Relaxed crystal structures

ZnMoO4 (R-3), relaxed in r2SCAN+D4:
{"group": "R-3", "cell": {"a": 5.126, "c": 21.544}, "sites": [["Zn", "6c", 0, 0, 0.3316], ["Mo", "6c", 0, 0, 0.0849], ["O", "6c", 0, 0, 0.1633], ["O", "18f", 0.3264, -0.0044, 0.0544]]}

Pa2Mo2O11 (R-3m), relaxed in r2SCAN+D4:
{"group": "R-3m", "cell": {"a": 6.084, "c": 25.3}, "sites": [["Pa", "6c", 0, 0, 0.3785], ["Mo", "6c", 0, 0, 0.1209], ["O", "6c", 0, 0, 0.188], ["O", "9e", 0.5, 0, 0], ["O", "18h", 0.1604, 0.8396, 0.0976]]}

HfMoO4(TeO3) (P3), relaxed in r2SCAN+D4:
{"group": "P3", "cell": {"a": 5.654, "c": 6.601}, "sites": [["Hf", "1a", 0, 0, 0], ["Mo", "1b", "1/3", "2/3", 0.2867], ["O", "1b", "1/3", "2/3", 0.5464], ["Te", "1c", "2/3", "1/3", 0.7028], ["O", "3d", 0.2246, 0.3292, 0.2007], ["O", "3d", 0.7738, 0.6562, 0.8403]]}

HfMo2O8 (P-3m1), relaxed in r2SCAN+D4:
{"group": "P-3m1", "cell": {"a": 5.853, "c": 5.925}, "sites": [["Hf", "1a", 0, 0, 0], ["Mo", "2d", "1/3", "2/3", 0.2968], ["O", "2d", "1/3", "2/3", 0.5836], ["O", "6i", 0.1669, 0.8331, 0.1982]]}

HfMoO4(TeO3) (P-3), relaxed in r2SCAN+D4:
{"group": "P-3", "cell": {"a": 5.752, "c": 11.636}, "sites": [["Hf", "2c", 0, 0, 0.2305], ["Mo", "2d", "1/3", "2/3", 0.387], ["O", "2d", "1/3", "2/3", 0.533], ["Te", "2d", "2/3", "1/3", 0.0586], ["O", "6g", 0.1956, 0.3324, 0.3337], ["O", "6g", 0.7812, 0.6591, 0.1316]]}

ThMoO4(TeO3) (P3m1), relaxed in r2SCAN+D4:
{"group": "P3m1", "cell": {"a": 6.241, "c": 5.372}, "sites": [["Th", "1a", 0, 0, 0], ["Mo", "1b", "1/3", "2/3", 0.3648], ["Te", "1c", "2/3", "1/3", 0.6374], ["O", "1b", "1/3", "2/3", 0.6817], ["O", "3d", 0.1748, 0.8252, 0.267], ["O", "3d", 0.8171, 0.1829, 0.8031]]}

HfMoO4(TeO3) (R3), relaxed in r2SCAN+D4:
{"group": "R3", "cell": {"a": 5.426, "c": 21.625}, "sites": [["Hf", "3a", 0, 0, 0], ["Mo", "3a", 0, 0, 0.7552], ["O", "3a", 0, 0, 0.8343], ["Te", "3a", 0, 0, 0.2428], ["O", "9b", 0.7378, 0.6733, 0.0618], ["O", "9b", 0.2854, 0.3477, 0.9518]]}

HfMoO4(TeO3) (P3), relaxed in r2SCAN+rVV10:
{"group": "P3", "cell": {"a": 5.501, "c": 6.755}, "sites": [["Hf", "1a", 0, 0, 0], ["Mo", "1b", "1/3", "2/3", 0.2792], ["O", "1b", "1/3", "2/3", 0.5329], ["Te", "1c", "2/3", "1/3", 0.7059], ["O", "3d", 0.2574, 0.3287, 0.1956], ["O", "3d", 0.7418, 0.6563, 0.8415]]}

HfMoO4(TeO3) (P1), relaxed in r2SCAN+D4:
{"group": "P1", "cell": {"a": 5.615, "b": 5.718, "c": 6.205, "alpha": 89.43, "beta": 87.01, "gamma": 60.79}, "sites": [["Hf", "1a", 0, 0, 0], ["Mo", "1a", 0.6677, 0.6514, 0.6988], ["Te", "1a", 0.3139, 0.3468, 0.302], ["O", "1a", 0.1952, 0.1945, 0.1007], ["O", "1a", 0.2313, 0.6634, 0.162], ["O", "1a", 0.3052, 0.8426, 0.7352], ["O", "1a", 0.684, 0.1664, 0.2154], ["O", "1a", 0.7608, 0.6389, 0.4289], ["O", "1a", 0.7852, 0.3172, 0.7865], ["O", "1a", 0.8235, 0.8022, 0.8437]]}

HfMoO4(TeO3) (P1), relaxed in r2SCAN+D4:
{"group": "P1", "cell": {"a": 5.715, "b": 9.334, "c": 7.84, "alpha": 119.47, "beta": 109.13, "gamma": 90.66}, "sites": [["Hf", "1a", 0, 0, 0], ["Hf", "1a", 0.4569, 0.4405, -0.1651], ["Mo", "1a", 0.336, -0.022, 0.6456], ["Mo", "1a", 0.8461, 0.5311, 0.6167], ["Te", "1a", 0.1162, 0.4649, 0.1868], ["Te", "1a", 0.6061, 0.9021, 0.2356], ["O", "1a", 0.0139, 0.2427, 0.1043], ["O", "1a", 0.8317, 0.469, -0.012], ["O", "1a", 0.0987, 0.9745, 0.7447], ["O", "1a", 0.3168, 0.4215, 0.0268], ["O", "1a", 0.231, 0.8212, 0.3799], ["O", "1a", 0.6175, 0.9401, 0.7837], ["O", "1a", 0.4089, 0.1748, 0.6699], ["O", "1a", 0.4928, 0.696, -0.019], ["O", "1a", 0.3653, 0.0141, 0.1587], ["O", "1a", 0.5526, 0.4363, 0.5911], ["O", "1a", 0.8629, -0.0008, 0.2048], ["O", "1a", 0.7974, 0.5475, 0.3991], ["O", "1a", 0.0863, 0.4134, 0.634], ["O", "1a", 0.9523, 0.7362, 0.8442]]}
